Relaxed structures from a DFT study of Bi on Al's site at the 1/2⟨110⟩ 60° dislocation in Al (Fm-3m)

They can include metastable forms and reference structures, such as a clean host or a free molecule. Learned potentials proposed many of the starting structures, and made any amorphous part.

The defect in the dipole's cell (Al629Bi), relaxed in PBEsol with the first 429 atoms held:
630
Lattice="43.3893 0 -0.7098 1.2841 27.7781 0.7352 0 0 8.5178" pbc="T T T"
Al 25.912 0.876 -0.267
Al 20.826 1.059 -0.305
Al 22.583 3.271 -0.233
Al 24.313 5.518 -0.17
Al 21.109 7.94 -0.125
Al 22.811 10.21 -0.08
Al 24.48 12.485 -0.044
Al 26.127 14.764 -0.018
Al 29.335 19.42 0.063
Al 27.115 21.808 0.186
Al 3.698 10.674 0.251
Al 32.484 21.824 0.323
Al 28.861 24.051 0.342
Al 23.665 24.211 0.286
Al 25.457 26.413 0.371
Al 30.59 26.328 0.469
Al 34.118 24.101 0.629
Al 2.873 1.386 0.794
Al 4.491 3.717 0.83
Al 37.713 21.954 0.808
Al 39.265 24.295 0.781
Al 44.328 24.488 0.819
Al 41.233 19.77 0.943
Al 42.745 22.14 0.854
Al 8.019 1.49 0.991
Al 23.372 0.953 1.127
Al 18.273 1.177 1.109
Al 13.153 1.408 1.09
Al 9.747 3.768 1.118
Al 6.125 5.994 1.135
Al 36.403 19.545 1.119
Al 25.104 3.194 1.203
Al 20.053 3.373 1.179
Al 14.944 3.61 1.175
Al 21.814 5.596 1.242
Al 16.768 5.804 1.251
Al 11.492 6.012 1.274
Al 23.559 7.853 1.292
Al 18.676 8.045 1.302
Al 13.914 8.303 1.338
Al 9.278 8.399 1.398
Al 20.391 10.314 1.353
Al 15.6 10.571 1.396
Al 22.07 12.585 1.393
Al 17.28 12.84 1.433
Al 23.725 14.857 1.426
Al 31.666 19.453 1.421
Al 10.841 10.766 1.463
Al 12.485 13.056 1.479
Al 18.94 15.113 1.468
Al 14.131 15.335 1.505
Al 9.285 15.421 1.545
Al 25.39 17.122 1.455
Al 20.624 17.385 1.509
Al 15.8 17.611 1.541
Al 27.021 19.411 1.516
Al 2.543 26.828 1.519
Al 4.59 8.361 1.597
Al 6.091 10.733 1.584
Al 7.673 13.087 1.55
Al 4.438 15.35 1.617
Al 1.169 17.57 1.647
Al 6.042 17.709 1.586
Al 10.927 17.733 1.557
Al 22.338 19.655 1.564
Al 2.744 19.945 1.594
Al 17.502 19.881 1.586
Al 12.593 20.028 1.586
Al 7.667 20.05 1.58
Al 29.827 21.796 1.633
Al 24.432 21.901 1.617
Al 19.306 22.127 1.638
Al 4.342 22.299 1.57
Al 14.298 22.302 1.631
Al 9.317 22.37 1.6
Al 5.97 24.639 1.578
Al 7.621 26.969 1.622
Al 2.851 12.971 1.67
Al 26.252 24.1 1.717
Al 21.102 24.333 1.704
Al 16.026 24.549 1.694
Al 10.992 24.67 1.651
Al 12.698 26.944 1.728
Al 28.019 26.343 1.823
Al 22.895 26.523 1.777
Al 17.784 26.762 1.766
Al 31.489 24.067 1.857
Al 35.144 21.873 2.079
Al 36.709 24.197 2.152
Al 41.802 24.394 2.223
Al 5.437 1.463 2.298
Al 43.678 19.864 2.326
Al 40.24 22.048 2.268
Al 7.12 3.751 2.441
Al 42.132 17.473 2.403
Al 38.805 19.665 2.425
Al 20.826 1.059 2.534
Al 15.714 1.298 2.523
Al 10.59 1.477 2.476
Al 25.912 0.876 2.572
Al 22.583 3.271 2.606
Al 17.508 3.488 2.596
Al 12.357 3.721 2.583
Al 24.312 5.518 2.669
Al 19.304 5.694 2.663
Al 14.176 5.92 2.684
Al 8.78 6.023 2.666
Al 21.109 7.94 2.714
Al 16.274 8.166 2.736
Al 34.022 19.457 2.706
Al 11.592 8.408 2.785
Al 22.811 10.21 2.76
Al 17.988 10.436 2.791
Al 13.221 10.698 2.846
Al 24.48 12.485 2.796
Al 19.672 12.708 2.832
Al 26.127 14.764 2.822
Al 27.771 17.053 2.838
Al 6.946 8.365 2.88
Al 8.466 10.761 2.934
Al 14.886 12.964 2.875
Al 10.078 13.096 2.929
Al 21.332 14.981 2.868
Al 16.541 15.235 2.907
Al 11.711 15.399 2.942
Al 23.012 17.25 2.905
Al 18.22 17.507 2.947
Al 29.335 19.42 2.902
Al 5.264 13.044 3.023
Al 6.861 15.402 2.995
Al 3.602 17.651 3.031
Al 8.484 17.739 2.988
Al 13.367 17.689 2.969
Al 24.698 19.518 2.963
Al 19.935 19.776 2.998
Al 5.204 20.01 3.003
Al 15.051 19.967 3.008
Al 10.131 20.057 3.002
Al 27.115 21.808 3.026
Al 1.852 22.226 2.984
Al 6.83 22.35 3.002
Al 11.806 22.353 3.037
Al 3.457 24.572 2.968
Al 8.481 24.676 3.034
Al 5.082 26.911 2.983
Al 3.698 10.674 3.091
Al 2.017 15.271 3.087
Al 21.842 22.017 3.05
Al 16.796 22.224 3.058
Al 23.665 24.211 3.125
Al 18.557 24.448 3.121
Al 13.506 24.626 3.097
Al 10.161 26.978 3.105
Al 32.484 21.824 3.162
Al 28.861 24.051 3.181
Al 25.457 26.413 3.21
Al 20.337 26.644 3.191
Al 15.237 26.868 3.173
Al 30.59 26.328 3.308
Al 34.118 24.101 3.468
Al 2.873 1.386 3.633
Al 37.713 21.954 3.647
Al 39.265 24.295 3.62
Al 4.491 3.717 3.669
Al 42.745 22.14 3.694
Al 44.328 24.488 3.658
Al 8.019 1.49 3.83
Al 41.233 19.77 3.782
Al 18.273 1.177 3.948
Al 13.153 1.408 3.929
Al 23.372 0.953 3.966
Al 25.104 3.194 4.042
Al 20.053 3.373 4.018
Al 14.944 3.61 4.014
Al 9.747 3.768 3.958
Al 6.125 5.994 3.974
Al 36.403 19.545 3.958
Al 21.814 5.596 4.082
Al 16.768 5.804 4.09
Al 11.492 6.012 4.114
Al 23.559 7.853 4.131
Al 18.676 8.045 4.142
Al 13.914 8.303 4.177
Al 9.278 8.399 4.238
Al 20.391 10.314 4.192
Al 15.6 10.571 4.235
Al 22.07 12.585 4.233
Al 10.841 10.766 4.302
Al 17.28 12.84 4.272
Al 12.485 13.056 4.318
Al 23.725 14.857 4.265
Al 18.94 15.113 4.308
Al 14.131 15.335 4.344
Al 25.39 17.122 4.294
Al 20.624 17.385 4.349
Al 31.666 19.453 4.26
Al 4.59 8.361 4.436
Al 6.091 10.733 4.423
Al 7.673 13.087 4.389
Al 9.285 15.421 4.384
Al 15.8 17.611 4.38
Al 6.042 17.709 4.425
Al 10.927 17.733 4.397
Al 27.021 19.411 4.355
Al 22.338 19.655 4.403
Al 2.744 19.945 4.433
Al 17.502 19.881 4.426
Al 12.593 20.028 4.425
Al 7.667 20.05 4.419
Al 4.342 22.299 4.409
Al 9.317 22.37 4.44
Al 5.97 24.639 4.417
Al 2.543 26.828 4.358
Al 2.851 12.971 4.509
Al 4.438 15.35 4.456
Al 1.169 17.57 4.487
Al 29.827 21.796 4.472
Al 24.432 21.901 4.456
Al 19.306 22.127 4.477
Al 14.298 22.302 4.47
Al 21.102 24.333 4.543
Al 16.026 24.549 4.533
Al 10.992 24.67 4.49
Al 7.621 26.969 4.461
Al 26.252 24.1 4.556
Al 22.895 26.523 4.617
Al 17.784 26.762 4.605
Al 12.698 26.944 4.567
Al 31.489 24.067 4.696
Al 28.019 26.343 4.662
Al 35.144 21.873 4.918
Al 36.709 24.197 4.991
Al 5.437 1.463 5.137
Al 40.24 22.048 5.107
Al 41.802 24.394 5.062
Al 42.132 17.473 5.243
Al 43.678 19.864 5.165
Al 10.59 1.477 5.316
Al 7.12 3.751 5.281
Al 38.805 19.665 5.265
Al 25.912 0.876 5.411
Al 20.826 1.059 5.374
Al 15.714 1.298 5.362
Al 22.583 3.271 5.445
Al 17.508 3.488 5.436
Al 12.357 3.721 5.422
Al 24.312 5.518 5.508
Al 19.304 5.694 5.502
Al 14.176 5.92 5.523
Al 8.78 6.023 5.506
Al 34.022 19.457 5.545
Al 21.109 7.94 5.553
Al 16.274 8.166 5.576
Al 11.592 8.408 5.624
Al 22.811 10.21 5.599
Al 17.988 10.436 5.63
Al 24.48 12.485 5.635
Al 6.946 8.365 5.72
Al 13.221 10.698 5.685
Al 19.672 12.708 5.671
Al 14.886 12.964 5.714
Al 26.127 14.764 5.661
Al 21.332 14.981 5.707
Al 16.541 15.235 5.746
Al 27.771 17.053 5.677
Al 23.012 17.25 5.744
Al 29.335 19.42 5.742
Al 8.466 10.761 5.773
Al 10.078 13.096 5.768
Al 6.861 15.402 5.835
Al 11.711 15.399 5.781
Al 18.22 17.507 5.787
Al 8.484 17.739 5.827
Al 13.367 17.689 5.809
Al 24.698 19.518 5.802
Al 19.935 19.776 5.837
Al 5.204 20.01 5.842
Al 15.051 19.967 5.847
Al 10.131 20.057 5.841
Al 1.852 22.226 5.823
Al 6.83 22.35 5.841
Al 3.457 24.572 5.807
Al 5.082 26.911 5.823
Al 3.698 10.674 5.93
Al 5.264 13.044 5.863
Al 2.017 15.271 5.926
Al 3.602 17.651 5.871
Al 27.115 21.808 5.865
Al 21.842 22.017 5.889
Al 16.796 22.224 5.897
Al 11.806 22.353 5.877
Al 13.506 24.626 5.936
Al 8.481 24.676 5.873
Al 10.161 26.978 5.945
Al 32.484 21.824 6.002
Al 28.861 24.051 6.02
Al 23.665 24.211 5.965
Al 18.557 24.448 5.96
Al 25.457 26.413 6.049
Al 20.337 26.644 6.031
Al 15.237 26.868 6.012
Al 30.59 26.328 6.147
Al 34.118 24.101 6.307
Al 2.873 1.386 6.472
Al 4.491 3.717 6.508
Al 37.713 21.954 6.486
Al 42.745 22.14 6.533
Al 39.265 24.295 6.459
Al 44.328 24.488 6.497
Al 41.233 19.77 6.622
Al 8.019 1.49 6.669
Al 23.372 0.953 6.806
Al 18.273 1.177 6.787
Al 13.153 1.408 6.769
Al 9.747 3.768 6.797
Al 6.125 5.994 6.814
Al 36.403 19.545 6.797
Al 25.104 3.194 6.882
Al 20.053 3.373 6.858
Al 14.944 3.61 6.853
Al 21.814 5.596 6.921
Al 16.768 5.804 6.929
Al 11.493 6.012 6.953
Al 23.559 7.853 6.971
Al 18.676 8.045 6.981
Al 13.914 8.303 7.016
Al 20.391 10.314 7.032
Al 9.278 8.399 7.077
Al 15.6 10.571 7.074
Al 10.841 10.766 7.142
Al 22.07 12.585 7.072
Al 17.28 12.84 7.112
Al 23.725 14.857 7.105
Al 18.94 15.113 7.147
Al 25.39 17.122 7.134
Al 31.666 19.453 7.1
Al 7.673 13.087 7.228
Al 12.485 13.056 7.157
Al 14.131 15.335 7.183
Al 9.285 15.421 7.223
Al 20.624 17.385 7.188
Al 15.8 17.611 7.219
Al 10.927 17.733 7.236
Al 27.021 19.411 7.194
Al 22.338 19.655 7.243
Al 4.342 22.299 7.248
Al 2.543 26.828 7.197
Al 4.59 8.361 7.275
Al 6.091 10.733 7.262
Al 2.851 12.971 7.348
Al 4.438 15.35 7.295
Al 1.169 17.57 7.326
Al 6.042 17.709 7.265
Al 2.744 19.945 7.273
Al 17.502 19.881 7.265
Al 12.593 20.028 7.264
Al 7.667 20.05 7.258
Al 29.827 21.796 7.312
Al 24.432 21.901 7.295
Al 19.306 22.127 7.316
Al 14.298 22.302 7.31
Al 9.317 22.37 7.279
Al 5.97 24.639 7.256
Al 10.992 24.67 7.33
Al 7.621 26.969 7.301
Al 26.252 24.1 7.396
Al 21.102 24.333 7.382
Al 16.026 24.549 7.372
Al 17.784 26.762 7.445
Al 12.698 26.944 7.406
Al 31.489 24.067 7.536
Al 28.019 26.343 7.502
Al 22.895 26.523 7.456
Al 35.144 21.873 7.758
Al 36.709 24.197 7.831
Al 40.24 22.048 7.947
Al 41.802 24.394 7.901
Al 5.437 1.463 7.977
Al 43.678 19.864 8.005
Al 7.12 3.751 8.12
Al 42.132 17.473 8.082
Al 38.805 19.665 8.104
Al 15.714 1.298 8.202
Al 10.59 1.477 8.155
Al 17.508 3.488 8.275
Al 12.357 3.721 8.262
Al 19.304 5.694 8.341
Al 8.78 6.023 8.345
Al 14.176 5.92 8.362
Al 16.274 8.166 8.415
Al 34.022 19.457 8.385
Al 11.592 8.408 8.464
Al 17.988 10.436 8.47
Al 13.221 10.698 8.524
Al 19.672 12.708 8.511
Al 21.332 14.981 8.546
Al 27.771 17.053 8.516
Al 6.946 8.365 8.559
Al 8.466 10.761 8.613
Al 14.886 12.964 8.553
Al 10.078 13.096 8.607
Al 16.541 15.235 8.586
Al 11.711 15.399 8.621
Al 23.012 17.25 8.583
Al 18.22 17.507 8.626
Al 13.367 17.689 8.648
Al 24.698 19.518 8.641
Al 3.457 24.572 8.647
Al 5.264 13.044 8.702
Al 6.861 15.402 8.674
Al 3.602 17.651 8.71
Al 8.484 17.739 8.667
Al 19.935 19.776 8.677
Al 5.204 20.01 8.681
Al 15.051 19.967 8.687
Al 10.131 20.057 8.68
Al 21.842 22.017 8.728
Al 1.852 22.226 8.663
Al 16.796 22.224 8.737
Al 6.83 22.35 8.681
Al 11.806 22.353 8.716
Al 8.481 24.676 8.713
Al 5.082 26.911 8.662
Al 2.017 15.271 8.766
Al 18.557 24.448 8.8
Al 13.506 24.626 8.776
Al 10.161 26.978 8.784
Al 20.337 26.644 8.87
Al 15.237 26.868 8.852
Al 42.3 10.46 -0.291
Al 39.012 12.649 -0.266
Al 30.986 0.846 -0.16
Al 27.61 3.146 -0.189
Al 40.824 8.048 -0.174
Al 37.441 10.243 -0.202
Al 36.068 0.976 -0.053
Al 32.636 3.175 -0.115
Al 29.272 5.441 -0.134
Al 34.27 5.52 -0.111
Al 39.29 5.66 -0.086
Al 26.008 7.794 -0.125
Al 30.886 7.766 -0.101
Al 27.674 10.092 -0.098
Al 32.543 10.127 -0.111
Al 29.317 12.404 -0.085
Al 34.156 12.524 -0.138
Al 30.933 14.74 -0.088
Al 41.166 1.178 -0.002
Al 37.696 3.282 -0.047
Al 42.749 3.516 -0.03
Al 35.866 7.865 -0.044
Al 2.218 8.272 0.345
Al 0.911 5.86 0.652
Al 35.736 26.426 0.668
Al 40.852 26.621 0.753
Al 42.993 15.173 1.013
Al 39.719 17.368 1.042
Al 41.425 12.762 1.092
Al 38.174 14.956 1.138
Al 28.446 0.839 1.194
Al 43.228 8.152 1.169
Al 39.873 10.348 1.18
Al 36.597 12.553 1.209
Al 34.912 17.154 1.212
Al 33.526 0.901 1.319
Al 30.123 3.138 1.267
Al 35.153 3.241 1.337
Al 26.794 5.465 1.263
Al 31.776 5.464 1.301
Al 36.782 5.564 1.329
Al 41.79 5.761 1.324
Al 28.444 7.765 1.3
Al 33.373 7.815 1.3
Al 38.355 7.946 1.265
Al 25.24 10.133 1.332
Al 30.103 10.09 1.313
Al 34.99 10.197 1.268
Al 31.734 12.435 1.307
Al 33.337 14.809 1.28
Al 38.629 1.055 1.395
Al 40.221 3.406 1.37
Al 26.897 12.423 1.359
Al 28.531 14.726 1.373
Al 30.143 17.06 1.368
Al 1.306 10.572 1.762
Al 33.171 26.353 2.002
Al 1.906 3.619 2.148
Al 38.297 26.523 2.141
Al 0.32 1.285 2.16
Al 3.47 5.943 2.217
Al 43.394 26.728 2.198
Al 43.834 12.872 2.447
Al 42.297 10.459 2.542
Al 40.584 15.066 2.491
Al 37.315 17.254 2.537
Al 27.611 3.146 2.648
Al 35.864 7.883 2.623
Al 40.816 8.05 2.636
Al 39.014 12.653 2.571
Al 35.761 14.866 2.626
Al 30.987 0.845 2.677
Al 32.637 3.176 2.724
Al 29.273 5.441 2.697
Al 34.273 5.522 2.746
Al 39.287 5.658 2.728
Al 26.008 7.794 2.716
Al 30.885 7.767 2.706
Al 27.674 10.092 2.745
Al 32.544 10.126 2.704
Al 37.444 10.248 2.652
Al 34.158 12.52 2.671
Al 32.517 17.095 2.72
Al 36.066 0.973 2.781
Al 41.166 1.179 2.841
Al 37.698 3.274 2.76
Al 42.748 3.517 2.813
Al 29.318 12.404 2.759
Al 30.932 14.739 2.754
Al 2.22 8.271 3.187
Al 0.911 5.861 3.494
Al 35.735 26.426 3.505
Al 40.852 26.622 3.595
Al 41.431 12.768 3.929
Al 42.994 15.175 3.851
Al 39.719 17.37 3.881
Al 28.443 0.838 4.033
Al 38.441 7.967 4.049
Al 43.216 8.151 4.006
Al 39.899 10.367 4.016
Al 36.6 12.591 4.042
Al 38.177 14.966 3.976
Al 30.112 3.13 4.103
Al 31.735 5.447 4.133
Al 26.796 5.465 4.102
Al 36.813 5.47 4.105
Al 28.455 7.764 4.138
Al 33.269 7.799 4.082
Al 34.977 10.291 4.053
Al 31.747 12.422 4.147
Al 33.341 14.796 4.118
Al 34.913 17.151 4.05
Al 33.52 0.892 4.155
Al 38.623 1.065 4.235
Al 35.148 3.212 4.173
Al 40.208 3.416 4.211
Al 41.772 5.765 4.163
Al 25.24 10.133 4.171
Al 30.119 10.083 4.154
Al 26.897 12.423 4.199
Al 28.531 14.725 4.213
Al 30.143 17.061 4.208
Al 1.305 10.571 4.601
Al 33.17 26.35 4.84
Al 0.319 1.286 5
Al 1.906 3.619 4.987
Al 38.297 26.523 4.981
Al 43.394 26.728 5.039
Al 3.47 5.944 5.056
Al 43.834 12.872 5.288
Al 40.588 15.075 5.332
Al 42.3 10.459 5.385
Al 39.032 12.685 5.41
Al 37.315 17.255 5.377
Al 30.973 0.832 5.517
Al 27.611 3.145 5.488
Al 29.27 5.441 5.54
Al 40.81 8.052 5.489
Al 37.512 10.364 5.479
Al 34.165 12.515 5.524
Al 35.76 14.869 5.47
Al 36.068 0.974 5.624
Al 32.599 3.134 5.563
Al 37.687 3.289 5.616
Al 34.161 5.399 5.577
Al 39.255 5.677 5.577
Al 26.009 7.794 5.554
Al 30.893 7.762 5.561
Bi 35.856 7.861 5.55
Al 27.677 10.09 5.583
Al 32.576 10.104 5.554
Al 29.322 12.401 5.595
Al 30.935 14.737 5.592
Al 32.518 17.094 5.558
Al 41.163 1.181 5.678
Al 42.742 3.519 5.651
Al 2.217 8.271 6.024
Al 0.906 5.861 6.331
Al 35.735 26.426 6.346
Al 40.851 26.623 6.433
Al 42.995 15.174 6.692
Al 39.719 17.37 6.721
Al 43.218 8.152 6.846
Al 41.431 12.767 6.773
Al 38.176 14.965 6.82
Al 28.443 0.837 6.874
Al 30.11 3.13 6.949
Al 26.796 5.465 6.942
Al 39.901 10.36 6.864
Al 36.596 12.588 6.894
Al 34.913 17.153 6.891
Al 33.522 0.893 6.999
Al 35.149 3.215 7.019
Al 40.206 3.416 7.047
Al 31.733 5.445 6.986
Al 41.773 5.765 7
Al 28.456 7.764 6.979
Al 33.268 7.794 7.038
Al 38.45 7.958 7
Al 25.24 10.133 7.01
Al 30.119 10.083 6.99
Al 34.968 10.295 7.007
Al 26.897 12.422 7.036
Al 31.746 12.423 6.983
Al 33.34 14.797 6.959
Al 30.144 17.061 7.046
Al 38.622 1.067 7.074
Al 36.813 5.477 7.072
Al 28.531 14.725 7.051
Al 1.306 10.571 7.441
Al 33.171 26.352 7.681
Al 0.319 1.285 7.837
Al 1.906 3.619 7.826
Al 38.297 26.524 7.821
Al 3.47 5.944 7.895
Al 43.394 26.728 7.877
Al 43.834 12.872 8.128
Al 40.583 15.066 8.172
Al 37.315 17.254 8.217
Al 35.761 14.867 8.313
Al 32.517 17.095 8.397

The defect in the perfect supercell (Al242Bi), relaxed in PBEsol with the first 39 atoms held:
243
Lattice="22.1298 0 1.4196 12.2943 20.8642 1.4196 0 0 8.5178" pbc="T T T"
Al 7.377 6.955 1.42
Al 9.016 9.273 1.42
Al 8.196 4.637 2.839
Al 9.836 6.955 2.839
Al 6.557 9.273 2.839
Al 11.475 9.273 2.839
Al 26.228 9.273 2.839
Al 18.032 11.591 2.839
Al 22.949 11.591 2.839
Al 19.671 13.91 2.839
Al 21.31 16.228 2.839
Al 7.377 6.955 4.259
Al 9.016 9.273 4.259
Al 20.491 11.591 4.259
Al 22.13 13.91 4.259
Al 8.196 4.637 5.679
Al 9.836 6.955 5.679
Al 6.557 9.273 5.679
Al 11.475 9.273 5.679
Al 26.228 9.273 5.679
Al 18.032 11.591 5.679
Al 22.949 11.591 5.679
Al 19.671 13.91 5.679
Al 21.31 16.228 5.679
Al 7.377 6.955 7.098
Al 9.016 9.273 7.098
Al 20.491 11.591 7.098
Al 22.13 13.91 7.098
Al 8.196 4.637 8.518
Al 9.836 6.955 8.518
Al 6.557 9.273 8.518
Al 11.475 9.273 8.518
Al 26.228 9.273 8.518
Al 18.032 11.591 8.518
Al 22.949 11.591 8.518
Al 19.671 13.91 8.518
Al 21.31 16.228 8.518
Al 20.491 11.591 9.937
Al 22.13 13.91 9.937
Al 2.512 -0.001 1.435
Al 7.384 0.001 1.419
Al 12.271 0.001 1.419
Al 4.112 2.325 1.424
Al 9.014 2.321 1.419
Al 13.921 2.323 1.418
Al 5.742 4.644 1.421
Al 10.651 4.64 1.419
Al 15.565 4.646 1.417
Al 12.29 6.956 1.418
Al 17.202 6.977 1.419
Al 13.932 9.273 1.419
Al 10.655 11.583 1.42
Al 15.575 11.591 1.42
Al 12.303 13.887 1.421
Al 13.941 16.218 1.419
Al 17.081 0 1.476
Al 18.809 2.442 1.475
Al 12.423 20.861 1.481
Al 4.95 -0.001 2.84
Al 9.827 0 2.838
Al 1.645 2.321 2.84
Al 6.565 2.322 2.84
Al 11.464 2.325 2.837
Al 21.306 2.314 2.83
Al 3.283 4.642 2.839
Al 13.102 4.646 2.836
Al 22.95 4.641 2.841
Al 4.92 6.958 2.84
Al 14.744 6.962 2.838
Al 19.672 6.974 2.843
Al 24.592 6.958 2.842
Al 16.389 9.283 2.838
Al 21.312 9.279 2.84
Al 8.194 11.585 2.84
Al 13.118 11.581 2.839
Al 27.863 11.585 2.84
Al 9.835 13.89 2.844
Al 14.761 13.902 2.838
Al 24.584 13.905 2.841
Al 29.5 13.892 2.841
Al 16.404 16.218 2.838
Al 26.215 16.215 2.842
Al 31.139 16.186 2.843
Al 18.043 18.54 2.838
Al 22.943 18.543 2.839
Al 27.832 18.528 2.842
Al 14.698 0.001 2.853
Al 16.361 2.339 2.85
Al 18.013 4.687 2.853
Al 11.493 16.176 2.855
Al 32.828 18.422 2.896
Al 13.145 18.524 2.853
Al 2.514 -0.001 4.245
Al 30.328 18.547 4.249
Al 7.385 0 4.26
Al 12.262 0.001 4.258
Al 17.179 0.008 4.258
Al 4.114 2.326 4.255
Al 9.015 2.321 4.259
Al 13.908 2.33 4.259
Al 18.833 2.346 4.257
Al 5.743 4.642 4.258
Al 10.65 4.642 4.259
Al 20.493 4.64 4.259
Al 15.553 4.657 4.258
Al 12.29 6.958 4.259
Al 17.2 6.988 4.258
Al 22.13 6.962 4.258
Al 13.931 9.274 4.259
Al 18.853 9.283 4.259
Al 23.771 9.275 4.26
Al 10.654 11.581 4.259
Al 15.575 11.59 4.259
Al 25.406 11.59 4.259
Al 12.306 13.876 4.26
Al 17.217 13.906 4.259
Al 27.044 13.904 4.261
Al 13.953 16.206 4.26
Al 18.856 16.223 4.259
Al 23.763 16.222 4.26
Al 28.684 16.222 4.26
Al 15.599 18.534 4.259
Al 20.491 18.543 4.259
Al 25.392 18.537 4.263
Al 12.328 20.856 4.26
Al 31.964 20.861 4.347
Al 0.131 -0.001 5.622
Al 19.672 0.002 5.591
Al 4.941 -0.001 5.679
Al 9.828 0 5.68
Al 14.7 0 5.663
Al 1.674 2.336 5.676
Al 6.563 2.322 5.679
Al 11.463 2.324 5.68
Al 16.361 2.34 5.665
Al 21.307 2.316 5.689
Al 3.291 4.649 5.676
Al 13.103 4.646 5.68
Al 22.951 4.641 5.678
Al 18.013 4.688 5.663
Al 4.922 6.958 5.677
Al 14.745 6.962 5.68
Al 19.671 6.973 5.674
Al 24.592 6.959 5.676
Al 16.388 9.283 5.678
Al 21.312 9.279 5.678
Al 8.193 11.584 5.678
Al 13.117 11.581 5.68
Al 27.864 11.588 5.678
Al 9.834 13.89 5.675
Al 14.762 13.902 5.68
Al 24.586 13.906 5.678
Al 29.505 13.901 5.679
Al 11.493 16.176 5.665
Al 16.404 16.218 5.682
Al 26.223 16.222 5.679
Al 31.142 16.224 5.679
Al 13.145 18.525 5.668
Al 18.042 18.54 5.681
Al 22.941 18.542 5.678
Al 27.86 18.542 5.678
Al 32.803 18.517 5.681
Al 17.083 0.002 7.037
Al 18.808 2.442 7.042
Al 2.506 0.004 7.1
Al 7.382 0 7.099
Al 12.272 0.001 7.098
Al 4.116 2.325 7.101
Al 9.014 2.32 7.098
Al 13.921 2.323 7.098
Al 5.743 4.643 7.099
Al 10.651 4.641 7.099
Al 15.565 4.646 7.099
Al 20.497 4.677 7.095
Al 12.29 6.957 7.098
Al 17.203 6.977 7.097
Al 22.136 6.971 7.097
Al 13.932 9.273 7.098
Al 18.851 9.281 7.098
Al 23.771 9.277 7.098
Al 10.655 11.583 7.098
Al 15.574 11.591 7.098
Al 25.406 11.589 7.098
Al 12.304 13.887 7.099
Al 17.216 13.908 7.1
Al 27.044 13.905 7.096
Al 13.941 16.218 7.101
Al 18.855 16.224 7.099
Al 23.764 16.22 7.097
Al 28.686 16.222 7.097
Al 15.585 18.541 7.1
Al 20.492 18.544 7.099
Al 25.394 18.538 7.094
Al 30.329 18.549 7.107
Al 4.94 -0.001 8.518
Al 9.83 0.001 8.517
Bi 19.671 0 8.518
Al 1.672 2.337 8.522
Al 6.562 2.322 8.519
Al 11.467 2.324 8.516
Al 16.391 2.319 8.517
Al 21.393 2.438 8.519
Al 3.292 4.649 8.523
Al 13.109 4.641 8.517
Al 18.02 4.684 8.517
Al 22.978 4.678 8.52
Al 4.923 6.958 8.52
Al 14.748 6.962 8.516
Al 19.671 6.976 8.518
Al 24.6 6.969 8.52
Al 16.389 9.282 8.517
Al 21.311 9.28 8.518
Al 8.194 11.583 8.518
Al 13.118 11.582 8.518
Al 27.863 11.586 8.517
Al 9.835 13.888 8.518
Al 14.759 13.902 8.52
Al 24.584 13.905 8.516
Al 29.499 13.89 8.514
Al 11.486 16.18 8.518
Al 16.397 16.223 8.518
Al 26.215 16.214 8.513
Al 31.14 16.186 8.514
Al 32.827 18.422 8.463
Al 13.115 18.544 8.519
Al 18.039 18.541 8.519
Al 22.944 18.543 8.517
Al 27.833 18.526 8.514
Al 20.496 4.677 9.941
Al 22.137 6.972 9.941
Al 18.851 9.28 9.937
Al 23.771 9.276 9.939
Al 25.405 11.586 9.937
Al 17.217 13.907 9.937
Al 27.035 13.893 9.936
Al 18.855 16.224 9.937
Al 23.764 16.221 9.937
Al 28.657 16.185 9.935
Al 30.243 18.425 9.936
Al 15.586 18.541 9.937
Al 20.492 18.545 9.938
Al 25.39 18.539 9.935
Al 27 20.86 9.936
